Relaxed surfaces of RuSe2 (Pa-3)

Miller indices refer to the conventional cell with roughly a = 5.9 Å. A slab's termination, or an adsorbate's site, needn't be the most stable one. Unless it was free, the lattice is the bulk crystal's, which may come from another functional.

A (100) slab (8 Ru and 16 Se atoms), relaxed in r2SCAN+rVV10:
24
Lattice="5.9507 0 0 0 5.9507 0 0 0 24.7729" pbc="T T F"
Se 2.244 0.741 7.233
Se 0.731 3.717 7.233
Ru 2.922 2.915 8.038
Ru 0.053 5.891 8.038
Se 5.232 2.235 8.598
Se 3.694 5.211 8.598
Se 2.255 2.274 10.186
Se 0.721 5.249 10.186
Ru 2.98 0.022 10.891
Ru 5.946 2.998 10.891
Se 5.235 0.738 11.622
Se 3.691 3.713 11.622
Se 2.26 0.738 13.151
Se 0.715 3.713 13.151
Ru 0.005 0.022 13.882
Ru 2.971 2.998 13.882
Se 5.23 2.274 14.587
Se 3.696 5.249 14.587
Se 2.257 2.235 16.175
Se 0.719 5.211 16.175
Ru 5.898 2.915 16.735
Ru 3.028 5.891 16.735
Se 5.22 0.741 17.54
Se 3.706 3.717 17.54

A (100) slab (12 Ru and 24 Se atoms), relaxed in r2SCAN+rVV10 with the first 16 atoms held:
36
Lattice="5.9507 0 0 0 5.9507 0 0 0 30.7236" pbc="T T F"
Se 5.237 0.713 11.612
Se 3.689 3.689 11.612
Se 2.262 0.713 13.161
Se 0.713 3.689 13.161
Ru 0 0 13.874
Ru 2.975 2.975 13.874
Se 5.237 2.262 14.588
Se 3.689 5.237 14.588
Se 2.262 2.262 16.136
Se 0.713 5.237 16.136
Ru 2.975 0 16.849
Ru 0 2.975 16.849
Se 5.237 0.713 17.563
Se 3.689 3.689 17.563
Se 2.262 0.713 19.111
Se 0.713 3.689 19.111
Se 2.244 0.719 7.23
Se 0.731 3.694 7.23
Ru 2.923 2.892 8.035
Ru 0.053 5.868 8.035
Se 5.233 2.213 8.596
Se 3.693 5.189 8.596
Se 2.254 2.249 10.184
Se 0.721 5.224 10.184
Ru 2.978 -0.001 10.889
Ru 5.948 2.975 10.889
Ru 0.003 -0.001 19.835
Ru 2.973 2.975 19.835
Se 5.229 2.249 20.539
Se 3.697 5.224 20.539
Se 2.258 2.213 22.128
Se 0.718 5.189 22.128
Ru 5.898 2.892 22.689
Ru 3.028 5.868 22.689
Se 5.22 0.719 23.494
Se 3.707 3.694 23.494
